Relaxed structures: Cmcm ScGe(111) on C2/m In2Ge2O7(111)

3 cells of ScGe(111) on 2 of In2Ge2O7(111), with [10-1] along [1-10]; the film is strained by +2.2% and −1.5% in the plane and −0.1% along its normal. The learned potential PET-MAD placed the film on the substrate, for up to three pairs of terminations. DFT then relaxed up to 6 Å on each side of the interface, with the rest of the substrate held and the rest of the film rigid, and the same atoms of each slab alone.

The interface (54 Ge, 24 In, 84 O and 30 Sc atoms), relaxed in r2SCAN+rVV10:
192
Lattice="5.5312 0 0 -1.6896 15.6617 0 0 0 46.08" pbc="T T F"
O 1.358 6.524 7.138
O 0.513 14.355 7.138
O 2.346 2.324 7.526
O 4.726 3.969 7.545
O 1.501 10.155 7.526
O 3.881 11.799 7.545
In 1.237 0.605 7.817
In 0.392 8.436 7.817
Ge 0.289 5.273 7.937
Ge -0.555 13.104 7.937
O 4.816 1.124 8.046
O 3.971 8.955 8.046
Ge 3.871 2.559 8.345
Ge 3.026 10.39 8.345
O 4.803 6.564 8.534
O 3.958 14.395 8.534
In 2.838 6.531 8.859
In 1.993 14.362 8.859
O 1.559 4.795 9.041
O 0.714 12.626 9.041
O 2.494 0.267 9.499
O 1.65 8.098 9.499
O 3.678 2.885 10.1
O 2.833 10.716 10.1
In 1.955 3.972 10.906
O 3.184 5.804 10.887
In 1.111 11.803 10.906
O 2.339 13.635 10.887
Ge 1.94 0.561 11.116
O 0.98 2.022 11.134
Ge 1.095 8.392 11.116
O 0.135 9.853 11.134
O 0.099 7.083 11.555
O -0.746 14.914 11.555
O 0.101 4.364 11.913
O -0.744 12.195 11.913
Ge 4.571 5.769 11.957
Ge 3.726 13.599 11.957
In 4.673 2.414 12.133
In 3.829 10.245 12.133
O 3.296 0.667 12.197
O 2.451 8.498 12.197
O 3.124 3.837 12.688
O 2.279 11.668 12.688
O 4.146 6.249 13.59
O 3.301 14.08 13.59
O 4.819 1.588 14.082
In 2.596 7.672 14.145
O 3.974 9.419 14.082
In 1.752 15.503 14.145
Ge 2.62 4.266 14.312
Ge 1.776 12.096 14.312
O 1.602 5.696 14.389
O 0.757 13.526 14.389
O 1.61 2.944 14.781
O 0.766 10.775 14.781
O 1.619 0.193 15.173
Ge 0.6 1.623 15.249
O 0.774 8.024 15.173
Ge -0.244 9.454 15.249
In -0.22 6.048 15.416
In -1.065 13.878 15.416
O 3.933 4.301 15.48
O 3.088 12.131 15.48
O 3.761 7.47 15.972
O 2.917 15.301 15.972
O 0.097 2.052 16.873
O -0.748 9.883 16.873
In 4.079 3.475 17.429
O -0.075 5.222 17.365
In 3.234 11.306 17.429
O -0.92 13.053 17.365
Ge 4.103 0.068 17.596
Ge 3.258 7.899 17.596
O 3.084 1.498 17.672
O 2.239 9.329 17.672
O 2.248 6.578 18.064
O 1.403 14.409 18.064
O 2.256 3.827 18.456
Ge 1.238 5.257 18.532
O 1.411 11.658 18.456
Ge 0.393 13.088 18.532
In 1.262 1.85 18.699
In 0.417 9.681 18.699
O 5.415 0.103 18.763
O 4.571 7.934 18.763
O -0.287 3.273 19.255
O -1.132 11.104 19.255
O 0.734 5.686 20.157
O -0.11 13.516 20.157
O 1.378 1.038 20.682
In 4.718 7.084 20.668
O 0.516 8.859 20.659
In 3.876 14.96 20.714
Ge 4.761 3.74 20.878
Ge 3.875 11.59 20.852
O 2.879 13.034 20.891
O 3.725 5.164 20.952
O 3.595 2.532 21.3
O 2.669 10.426 21.325
O 2.854 7.509 21.606
Ge 1.892 8.954 21.737
O 2.007 15.346 21.675
Ge 2.73 1.14 21.808
In 1.933 5.471 22.03
O -0.332 11.581 21.984
In 1.071 13.334 21.959
O 0.535 3.763 22.051
O 0.266 6.761 22.531
O -0.585 14.609 22.607
O 1.336 9.199 23.409
O 2.239 1.481 23.463
O 4.248 9.05 23.719
O 5.187 1.23 23.785
O 1.324 12.383 23.832
Ge -0.379 7.538 23.928
In -0.13 10.824 23.926
O 2.097 4.611 24.038
In 0.696 3.043 24.053
Ge -1.167 15.367 24.056
O 3.618 6.677 24.314
O 2.849 14.533 24.547
In 2.566 8.549 24.983
O 3.746 11.725 25.041
In 3.525 0.979 25.128
O 4.574 3.936 25.217
Ge 2.322 12.908 25.243
Ge 3.205 5.185 25.37
O 0.627 7.388 25.361
O -0.089 15.392 25.445
O 0.137 10.067 26.012
O 0.936 2.398 26.298
Sc 4.292 11.154 26.87
Sc 4.679 3.026 27.071
Sc 0.317 8.392 27.108
Sc 1.592 0.598 27.29
Ge 3.087 8.653 27.531
Ge 1.959 3.365 27.666
Sc 1.458 13.27 27.836
Ge -1.248 13.726 27.781
Ge 4.396 0.068 28.172
Sc 3.086 5.879 28.159
Ge 0.334 5.385 28.258
Ge 1.77 10.632 28.505
Ge 4.594 4.061 30.083
Ge 0.393 9.258 30.11
Sc 1.829 3.534 30.349
Sc 3.183 8.83 30.293
Ge 1.727 14.514 30.269
Sc -1.074 14.022 30.399
Sc 4.733 1.385 30.849
Ge 1.952 0.858 30.933
Sc 0.493 6.586 30.856
Ge 3.274 6.158 30.959
Ge -0.923 11.282 30.961
Sc 1.833 11.828 30.986
Ge 2.063 4.763 32.817
Ge 3.344 9.984 32.817
Ge -0.907 15.204 32.817
Sc 4.832 4.308 32.942
Sc 0.581 9.528 32.942
Sc 1.862 14.749 32.942
Sc 2.174 2.103 33.532
Sc 3.454 7.324 33.532
Sc -0.796 12.545 33.532
Ge 4.941 1.649 33.657
Ge 0.69 6.87 33.657
Ge 1.97 12.09 33.657
Ge 3.706 0.282 35.458
Ge -0.544 5.503 35.458
Ge 0.736 10.723 35.458
Sc 2.22 5.057 35.589
Sc 3.501 10.278 35.589
Sc -0.75 15.498 35.589
Sc 5.102 2.853 36.16
Sc 0.851 8.074 36.16
Sc 2.131 13.294 36.16
Ge 2.328 2.378 36.253
Ge 3.608 7.599 36.253
Ge -0.643 12.819 36.253
Sc 3.912 0.525 38.195
Ge 1.117 1.11 38.236
Sc -0.338 5.746 38.195
Ge 2.398 6.33 38.236
Sc 0.942 10.966 38.195
Ge 3.678 11.551 38.236
Sc 2.438 3.564 38.687
Sc 3.718 8.785 38.687
Sc -0.533 14.005 38.687
Ge 5.145 3.052 38.997
Ge 0.895 8.272 38.997
Ge 2.175 13.493 38.997

The strained slab of Cmcm ScGe(111) alone (30 Ge and 30 Sc atoms), relaxed in r2SCAN+rVV10:
60
Lattice="5.5312 0 0 -1.6896 15.6617 0 0 0 25.6" pbc="T T F"
Ge 1.835 3.446 7.03
Ge 3.116 8.667 7.03
Ge -1.135 13.887 7.03
Sc 4.55 2.92 7.349
Sc 0.299 8.14 7.348
Sc 1.579 13.361 7.349
Ge 4.579 0.158 7.737
Ge 0.329 5.378 7.737
Ge 1.609 10.599 7.738
Sc 1.788 0.735 7.847
Sc 3.069 5.955 7.847
Sc -1.182 11.176 7.847
Ge 4.658 4.086 9.783
Ge 0.407 9.307 9.783
Ge 1.688 14.527 9.783
Sc 1.885 3.608 9.85
Sc 3.166 8.828 9.85
Sc -1.085 14.049 9.85
Sc 4.76 1.404 10.438
Sc 0.509 6.625 10.438
Sc 1.79 11.845 10.438
Ge 1.997 0.959 10.57
Ge 3.277 6.18 10.57
Ge -0.973 11.4 10.57
Ge 2.039 4.812 12.38
Ge 3.32 10.032 12.38
Ge -0.931 15.253 12.38
Sc 4.808 4.356 12.506
Sc 0.557 9.577 12.506
Sc 1.838 14.798 12.506
Sc 2.15 2.152 13.096
Sc 3.43 7.373 13.096
Sc -0.821 12.593 13.096
Ge 4.916 1.698 13.22
Ge 0.666 6.918 13.22
Ge 1.946 12.139 13.22
Ge 3.682 0.331 15.021
Ge -0.569 5.551 15.021
Ge 0.712 10.772 15.021
Sc 2.196 5.106 15.153
Sc 3.476 10.326 15.153
Sc -0.774 15.547 15.153
Sc 5.077 2.902 15.723
Sc 0.827 8.122 15.723
Sc 2.107 13.343 15.723
Ge 2.303 2.427 15.816
Ge 3.584 7.647 15.816
Ge -0.667 12.868 15.816
Sc 3.888 0.574 17.758
Ge 1.093 1.158 17.8
Sc -0.363 5.795 17.758
Ge 2.373 6.379 17.8
Sc 0.918 11.015 17.758
Ge 3.654 11.6 17.8
Sc 2.413 3.613 18.25
Sc 3.694 8.834 18.25
Sc -0.557 14.054 18.25
Ge 5.121 3.1 18.56
Ge 0.87 8.321 18.56
Ge 2.151 13.541 18.56
